Relaxed structures from a DFT study of NH3 adsorbed on Ir(111) precovered with 5.8 NH per nm²

They can include metastable forms and reference structures, such as a clean host or a free molecule. Learned potentials proposed many of the starting structures, and made any amorphous part.

A slab (H9Ir96N7), relaxed in rev-vdW-DF2 with the first 64 atoms held:
112
Lattice="10.9144 0 0 -5.4572 9.4522 0 0 0 27.5" pbc="T T F"
Ir 1.364 0.788 6
Ir 4.093 0.788 6
Ir 6.822 0.788 6
Ir 9.55 0.788 6
Ir 0 3.151 6
Ir 2.729 3.151 6
Ir 5.457 3.151 6
Ir 8.186 3.151 6
Ir -1.364 5.514 6
Ir 1.364 5.514 6
Ir 4.093 5.514 6
Ir 6.822 5.514 6
Ir -2.729 7.877 6
Ir 0 7.877 6
Ir 2.729 7.877 6
Ir 5.457 7.877 6
Ir 0 0 8.228
Ir 2.729 0 8.228
Ir 5.457 0 8.228
Ir 8.186 0 8.228
Ir -1.364 2.363 8.228
Ir 1.364 2.363 8.228
Ir 4.093 2.363 8.228
Ir 6.822 2.363 8.228
Ir -2.729 4.726 8.228
Ir 0 4.726 8.228
Ir 2.729 4.726 8.228
Ir 5.457 4.726 8.228
Ir -4.093 7.089 8.228
Ir -1.364 7.089 8.228
Ir 1.364 7.089 8.228
Ir 4.093 7.089 8.228
Ir 0 1.575 10.456
Ir 2.729 1.575 10.456
Ir 5.457 1.575 10.456
Ir 8.186 1.575 10.456
Ir -1.364 3.938 10.456
Ir 1.364 3.938 10.456
Ir 4.093 3.938 10.456
Ir 6.822 3.938 10.456
Ir -2.729 6.301 10.456
Ir 0 6.301 10.456
Ir 2.729 6.301 10.456
Ir 5.457 6.301 10.456
Ir -4.093 8.665 10.456
Ir -1.364 8.665 10.456
Ir 1.364 8.665 10.456
Ir 4.093 8.665 10.456
Ir 1.364 0.788 12.684
Ir 4.093 0.788 12.684
Ir 6.822 0.788 12.684
Ir 9.55 0.788 12.684
Ir 0 3.151 12.684
Ir 2.729 3.151 12.684
Ir 5.457 3.151 12.684
Ir 8.186 3.151 12.684
Ir -1.364 5.514 12.684
Ir 1.364 5.514 12.684
Ir 4.093 5.514 12.684
Ir 6.822 5.514 12.684
Ir -2.729 7.877 12.684
Ir 0 7.877 12.684
Ir 2.729 7.877 12.684
Ir 5.457 7.877 12.684
Ir 5.458 0.001 14.846
Ir 2.734 0.005 14.907
Ir 4.095 2.348 14.905
Ir -1.358 2.363 14.928
Ir 1.361 2.364 14.875
Ir 6.83 2.366 14.943
Ir 0.01 4.722 14.89
Ir 2.732 4.74 14.902
Ir 5.456 4.725 14.911
Ir 8.19 4.716 14.886
Ir -4.085 7.081 14.939
Ir -1.376 7.085 14.937
Ir 1.36 7.092 14.913
Ir 4.103 7.083 14.864
Ir 2.729 9.447 14.925
Ir 5.447 9.443 14.907
Ir 5.489 1.578 17.146
Ir 8.228 1.612 17.125
Ir 4.091 3.912 17.107
Ir 6.803 3.905 17.146
Ir 1.393 3.957 17.15
Ir 0.051 6.27 17.127
Ir 2.71 6.323 17.13
Ir -4.067 8.686 17.105
Ir -1.341 8.678 17.132
Ir 1.348 8.652 17.114
Ir 4.082 8.652 17.123
Ir -0.029 1.566 17.164
Ir -1.294 3.892 17.164
Ir 5.446 6.308 17.206
Ir 2.746 1.566 17.282
Ir -2.703 6.344 17.283
N 5.481 0 18.422
N 1.3 0.737 18.446
N 2.756 3.23 18.444
N -1.262 5.475 18.428
N 6.8 5.45 18.441
N 4.031 7.113 18.439
N 8.198 1.558 19.289
H -0.018 9.41 19.445
H 1.324 0.717 19.469
H 2.75 3.249 19.467
H -1.234 5.495 19.451
H 6.77 5.475 19.466
H 4.025 7.088 19.464
H 8.171 0.579 19.593
H 9.057 2.012 19.619
H 7.371 2.069 19.614

A slab (H9Ir96N7), relaxed in rev-vdW-DF2 with the first 64 atoms held:
112
Lattice="10.9144 0 0 -5.4572 9.4522 0 0 0 27.5" pbc="T T F"
Ir 1.364 0.788 6
Ir 4.093 0.788 6
Ir 6.822 0.788 6
Ir 9.55 0.788 6
Ir 0 3.151 6
Ir 2.729 3.151 6
Ir 5.457 3.151 6
Ir 8.186 3.151 6
Ir -1.364 5.514 6
Ir 1.364 5.514 6
Ir 4.093 5.514 6
Ir 6.822 5.514 6
Ir -2.729 7.877 6
Ir 0 7.877 6
Ir 2.729 7.877 6
Ir 5.457 7.877 6
Ir 0 0 8.228
Ir 2.729 0 8.228
Ir 5.457 0 8.228
Ir 8.186 0 8.228
Ir -1.364 2.363 8.228
Ir 1.364 2.363 8.228
Ir 4.093 2.363 8.228
Ir 6.822 2.363 8.228
Ir -2.729 4.726 8.228
Ir 0 4.726 8.228
Ir 2.729 4.726 8.228
Ir 5.457 4.726 8.228
Ir -4.093 7.089 8.228
Ir -1.364 7.089 8.228
Ir 1.364 7.089 8.228
Ir 4.093 7.089 8.228
Ir 0 1.575 10.456
Ir 2.729 1.575 10.456
Ir 5.457 1.575 10.456
Ir 8.186 1.575 10.456
Ir -1.364 3.938 10.456
Ir 1.364 3.938 10.456
Ir 4.093 3.938 10.456
Ir 6.822 3.938 10.456
Ir -2.729 6.301 10.456
Ir 0 6.301 10.456
Ir 2.729 6.301 10.456
Ir 5.457 6.301 10.456
Ir -4.093 8.665 10.456
Ir -1.364 8.665 10.456
Ir 1.364 8.665 10.456
Ir 4.093 8.665 10.456
Ir 1.364 0.788 12.684
Ir 4.093 0.788 12.684
Ir 6.822 0.788 12.684
Ir 9.55 0.788 12.684
Ir 0 3.151 12.684
Ir 2.729 3.151 12.684
Ir 5.457 3.151 12.684
Ir 8.186 3.151 12.684
Ir -1.364 5.514 12.684
Ir 1.364 5.514 12.684
Ir 4.093 5.514 12.684
Ir 6.822 5.514 12.684
Ir -2.729 7.877 12.684
Ir 0 7.877 12.684
Ir 2.729 7.877 12.684
Ir 5.457 7.877 12.684
Ir 5.46 0.012 14.882
Ir 10.91 0.002 14.888
Ir 4.094 2.35 14.908
Ir -1.358 2.362 14.931
Ir 1.37 2.372 14.888
Ir 6.828 2.354 14.908
Ir 0.001 4.721 14.873
Ir 2.742 4.718 14.898
Ir 5.462 4.734 14.889
Ir 8.175 4.714 14.911
Ir -4.077 7.093 14.919
Ir -1.354 7.091 14.918
Ir 1.36 7.09 14.917
Ir 4.088 7.082 14.894
Ir -2.727 9.432 14.923
Ir 2.733 9.443 14.933
Ir 2.699 1.591 17.099
Ir 8.275 1.555 17.125
Ir 1.417 3.926 17.143
Ir 4.126 3.93 17.112
Ir 6.815 3.95 17.125
Ir -2.717 6.273 17.123
Ir 2.753 6.273 17.122
Ir 5.461 6.303 17.108
Ir -1.334 8.658 17.126
Ir 1.388 8.67 17.129
Ir 0.012 1.634 17.162
Ir 5.454 1.559 17.244
Ir -1.381 3.895 17.152
Ir 4.061 8.631 17.156
Ir 0.013 6.293 17.261
Ir -4.034 8.627 17.292
N 1.384 0.859 18.435
N 5.472 3.204 18.449
N -1.426 5.46 18.44
N 1.459 5.471 18.436
N 5.402 7.818 18.433
N 0.016 9.375 18.454
N 8.251 1.555 19.292
H 1.426 0.882 19.457
H 5.367 3.265 19.467
H -1.435 5.488 19.463
H 1.476 5.459 19.459
H 5.401 7.764 19.456
H -0.034 9.344 19.478
H 8.104 0.592 19.613
H 9.17 1.893 19.594
H 7.516 2.178 19.642

A slab (H9Ir96N7), relaxed in rev-vdW-DF2 with the first 64 atoms held:
112
Lattice="10.9144 0 0 -5.4572 9.4522 0 0 0 27.5" pbc="T T F"
Ir 1.364 0.788 6
Ir 4.093 0.788 6
Ir 6.822 0.788 6
Ir 9.55 0.788 6
Ir 0 3.151 6
Ir 2.729 3.151 6
Ir 5.457 3.151 6
Ir 8.186 3.151 6
Ir -1.364 5.514 6
Ir 1.364 5.514 6
Ir 4.093 5.514 6
Ir 6.822 5.514 6
Ir -2.729 7.877 6
Ir 0 7.877 6
Ir 2.729 7.877 6
Ir 5.457 7.877 6
Ir 0 0 8.228
Ir 2.729 0 8.228
Ir 5.457 0 8.228
Ir 8.186 0 8.228
Ir -1.364 2.363 8.228
Ir 1.364 2.363 8.228
Ir 4.093 2.363 8.228
Ir 6.822 2.363 8.228
Ir -2.729 4.726 8.228
Ir 0 4.726 8.228
Ir 2.729 4.726 8.228
Ir 5.457 4.726 8.228
Ir -4.093 7.089 8.228
Ir -1.364 7.089 8.228
Ir 1.364 7.089 8.228
Ir 4.093 7.089 8.228
Ir 0 1.575 10.456
Ir 2.729 1.575 10.456
Ir 5.457 1.575 10.456
Ir 8.186 1.575 10.456
Ir -1.364 3.938 10.456
Ir 1.364 3.938 10.456
Ir 4.093 3.938 10.456
Ir 6.822 3.938 10.456
Ir -2.729 6.301 10.456
Ir 0 6.301 10.456
Ir 2.729 6.301 10.456
Ir 5.457 6.301 10.456
Ir -4.093 8.665 10.456
Ir -1.364 8.665 10.456
Ir 1.364 8.665 10.456
Ir 4.093 8.665 10.456
Ir 1.364 0.788 12.684
Ir 4.093 0.788 12.684
Ir 6.822 0.788 12.684
Ir 9.55 0.788 12.684
Ir 0 3.151 12.684
Ir 2.729 3.151 12.684
Ir 5.457 3.151 12.684
Ir 8.186 3.151 12.684
Ir -1.364 5.514 12.684
Ir 1.364 5.514 12.684
Ir 4.093 5.514 12.684
Ir 6.822 5.514 12.684
Ir -2.729 7.877 12.684
Ir 0 7.877 12.684
Ir 2.729 7.877 12.684
Ir 5.457 7.877 12.684
Ir 2.733 0.002 14.891
Ir 1.373 2.364 14.93
Ir 4.1 2.365 14.934
Ir 6.835 2.362 14.912
Ir 9.551 2.358 14.913
Ir -2.728 4.733 14.875
Ir -0.009 4.715 14.889
Ir 2.731 4.716 14.892
Ir 5.47 4.717 14.893
Ir -1.354 7.076 14.913
Ir 1.381 7.095 14.914
Ir 4.085 7.093 14.916
Ir 6.822 7.077 14.912
Ir -5.439 9.445 14.91
Ir -0.014 9.446 14.912
Ir 2.732 9.449 14.88
Ir 0.046 1.581 17.137
Ir 2.738 1.622 17.122
Ir 5.441 1.582 17.138
Ir -1.372 3.948 17.124
Ir 6.842 3.945 17.127
Ir 0.061 6.306 17.1
Ir 5.425 6.309 17.1
Ir -4.075 8.652 17.127
Ir -1.36 8.658 17.122
Ir 1.333 8.664 17.144
Ir 4.144 8.664 17.14
Ir 1.33 3.903 17.158
Ir 4.14 3.904 17.163
Ir -2.715 6.297 17.227
Ir 8.198 1.581 17.257
Ir 2.743 6.374 17.302
N 6.752 0.766 18.437
N 9.645 0.765 18.432
N 8.192 4.664 18.446
N 1.31 5.472 18.438
N 4.172 5.476 18.438
N -2.711 7.932 18.451
N 2.727 1.602 19.291
H 6.776 0.743 19.46
H 9.628 0.747 19.456
H 8.191 4.643 19.471
H 1.268 5.515 19.46
H 4.214 5.508 19.46
H -2.698 7.841 19.472
H 2.328 0.721 19.629
H 3.691 1.719 19.618
H 2.146 2.39 19.595

A slab (H9Ir96N7), relaxed in rev-vdW-DF2 with the first 64 atoms held:
112
Lattice="10.9144 0 0 -5.4572 9.4522 0 0 0 27.5" pbc="T T F"
Ir 1.364 0.788 6
Ir 4.093 0.788 6
Ir 6.822 0.788 6
Ir 9.55 0.788 6
Ir 0 3.151 6
Ir 2.729 3.151 6
Ir 5.457 3.151 6
Ir 8.186 3.151 6
Ir -1.364 5.514 6
Ir 1.364 5.514 6
Ir 4.093 5.514 6
Ir 6.822 5.514 6
Ir -2.729 7.877 6
Ir 0 7.877 6
Ir 2.729 7.877 6
Ir 5.457 7.877 6
Ir 0 0 8.228
Ir 2.729 0 8.228
Ir 5.457 0 8.228
Ir 8.186 0 8.228
Ir -1.364 2.363 8.228
Ir 1.364 2.363 8.228
Ir 4.093 2.363 8.228
Ir 6.822 2.363 8.228
Ir -2.729 4.726 8.228
Ir 0 4.726 8.228
Ir 2.729 4.726 8.228
Ir 5.457 4.726 8.228
Ir -4.093 7.089 8.228
Ir -1.364 7.089 8.228
Ir 1.364 7.089 8.228
Ir 4.093 7.089 8.228
Ir 0 1.575 10.456
Ir 2.729 1.575 10.456
Ir 5.457 1.575 10.456
Ir 8.186 1.575 10.456
Ir -1.364 3.938 10.456
Ir 1.364 3.938 10.456
Ir 4.093 3.938 10.456
Ir 6.822 3.938 10.456
Ir -2.729 6.301 10.456
Ir 0 6.301 10.456
Ir 2.729 6.301 10.456
Ir 5.457 6.301 10.456
Ir -4.093 8.665 10.456
Ir -1.364 8.665 10.456
Ir 1.364 8.665 10.456
Ir 4.093 8.665 10.456
Ir 1.364 0.788 12.684
Ir 4.093 0.788 12.684
Ir 6.822 0.788 12.684
Ir 9.55 0.788 12.684
Ir 0 3.151 12.684
Ir 2.729 3.151 12.684
Ir 5.457 3.151 12.684
Ir 8.186 3.151 12.684
Ir -1.364 5.514 12.684
Ir 1.364 5.514 12.684
Ir 4.093 5.514 12.684
Ir 6.822 5.514 12.684
Ir -2.729 7.877 12.684
Ir 0 7.877 12.684
Ir 2.729 7.877 12.684
Ir 5.457 7.877 12.684
Ir 5.459 0 14.847
Ir 2.739 0.011 14.912
Ir -1.355 2.363 14.933
Ir 1.366 2.37 14.886
Ir 4.097 2.35 14.902
Ir 6.831 2.365 14.94
Ir -2.718 4.717 14.9
Ir 0.01 4.725 14.87
Ir 2.726 4.731 14.921
Ir 5.455 4.726 14.921
Ir -4.088 7.089 14.908
Ir -1.366 7.083 14.934
Ir 1.359 7.088 14.924
Ir 4.1 7.082 14.857
Ir 5.443 9.445 14.896
Ir 2.724 9.45 14.926
Ir -0.028 1.534 17.148
Ir 5.481 1.581 17.143
Ir 8.218 1.602 17.13
Ir -1.339 3.919 17.134
Ir 4.097 3.902 17.104
Ir 6.823 3.922 17.147
Ir -2.734 6.33 17.132
Ir -0.004 6.287 17.122
Ir 2.755 6.341 17.106
Ir -4.072 8.684 17.105
Ir 1.347 8.651 17.122
Ir 4.079 8.659 17.136
Ir 5.456 6.302 17.236
Ir -1.355 8.636 17.151
Ir 2.743 1.563 17.277
Ir 1.368 3.98 17.253
N 5.47 0.003 18.411
N 1.301 0.725 18.444
N 6.88 5.487 18.438
N 2.798 3.207 18.466
N -0.075 4.769 18.459
N 4.044 7.124 18.455
N 8.198 1.571 19.292
H -0.035 9.413 19.433
H 1.33 0.695 19.467
H 2.812 3.213 19.491
H -0.081 4.816 19.482
H 6.877 5.516 19.461
H 4.027 7.105 19.48
H 8.15 0.595 19.606
H 9.066 2.008 19.617
H 7.383 2.104 19.613

A slab (H9Ir96N7), relaxed in rev-vdW-DF2 with the first 64 atoms held:
112
Lattice="10.9144 0 0 -5.4572 9.4522 0 0 0 27.5" pbc="T T F"
Ir 1.364 0.788 6
Ir 4.093 0.788 6
Ir 6.822 0.788 6
Ir 9.55 0.788 6
Ir 0 3.151 6
Ir 2.729 3.151 6
Ir 5.457 3.151 6
Ir 8.186 3.151 6
Ir -1.364 5.514 6
Ir 1.364 5.514 6
Ir 4.093 5.514 6
Ir 6.822 5.514 6
Ir -2.729 7.877 6
Ir 0 7.877 6
Ir 2.729 7.877 6
Ir 5.457 7.877 6
Ir 0 0 8.228
Ir 2.729 0 8.228
Ir 5.457 0 8.228
Ir 8.186 0 8.228
Ir -1.364 2.363 8.228
Ir 1.364 2.363 8.228
Ir 4.093 2.363 8.228
Ir 6.822 2.363 8.228
Ir -2.729 4.726 8.228
Ir 0 4.726 8.228
Ir 2.729 4.726 8.228
Ir 5.457 4.726 8.228
Ir -4.093 7.089 8.228
Ir -1.364 7.089 8.228
Ir 1.364 7.089 8.228
Ir 4.093 7.089 8.228
Ir 0 1.575 10.456
Ir 2.729 1.575 10.456
Ir 5.457 1.575 10.456
Ir 8.186 1.575 10.456
Ir -1.364 3.938 10.456
Ir 1.364 3.938 10.456
Ir 4.093 3.938 10.456
Ir 6.822 3.938 10.456
Ir -2.729 6.301 10.456
Ir 0 6.301 10.456
Ir 2.729 6.301 10.456
Ir 5.457 6.301 10.456
Ir -4.093 8.665 10.456
Ir -1.364 8.665 10.456
Ir 1.364 8.665 10.456
Ir 4.093 8.665 10.456
Ir 1.364 0.788 12.684
Ir 4.093 0.788 12.684
Ir 6.822 0.788 12.684
Ir 9.55 0.788 12.684
Ir 0 3.151 12.684
Ir 2.729 3.151 12.684
Ir 5.457 3.151 12.684
Ir 8.186 3.151 12.684
Ir -1.364 5.514 12.684
Ir 1.364 5.514 12.684
Ir 4.093 5.514 12.684
Ir 6.822 5.514 12.684
Ir -2.729 7.877 12.684
Ir 0 7.877 12.684
Ir 2.729 7.877 12.684
Ir 5.457 7.877 12.684
Ir 5.454 4.732 14.848
Ir -0.002 0.002 14.869
Ir 2.728 0.002 14.87
Ir 5.46 0.001 14.862
Ir -1.356 2.365 14.915
Ir 1.375 2.356 14.918
Ir 6.826 2.364 14.912
Ir 0.013 4.723 14.885
Ir 2.73 4.727 14.866
Ir 8.182 4.724 14.899
Ir -1.362 7.109 14.901
Ir 1.369 7.083 14.909
Ir 4.104 7.075 14.921
Ir 2.733 9.446 14.911
Ir 4.103 2.386 14.958
Ir -4.077 7.112 14.956
Ir -0.001 1.627 17.137
Ir 2.726 1.575 17.122
Ir 5.5 1.562 17.114
Ir 8.204 1.612 17.107
Ir 1.378 3.903 17.136
Ir 6.813 3.915 17.125
Ir -2.692 6.276 17.131
Ir 0.001 6.288 17.133
Ir 5.482 6.279 17.119
Ir 1.413 8.612 17.14
Ir 4.064 8.619 17.136
Ir -1.345 3.914 17.163
Ir 2.716 6.33 17.156
Ir -1.342 8.639 17.245
Ir 4.102 3.861 17.33
Ir -4.1 8.584 17.271
N 5.58 0.012 18.414
N 10.82 0.045 18.388
N 2.728 0.054 18.428
N 2.647 4.773 18.422
N 5.551 4.761 18.443
N -1.344 5.49 18.428
N 8.2 1.577 19.269
H 10.861 0.011 19.412
H 2.611 4.798 19.446
H 0.07 9.416 19.437
H 2.74 0.058 19.454
H 5.563 4.806 19.466
H -1.329 5.515 19.45
H 8.21 0.602 19.589
H 7.355 2.06 19.592
H 9.035 2.08 19.589
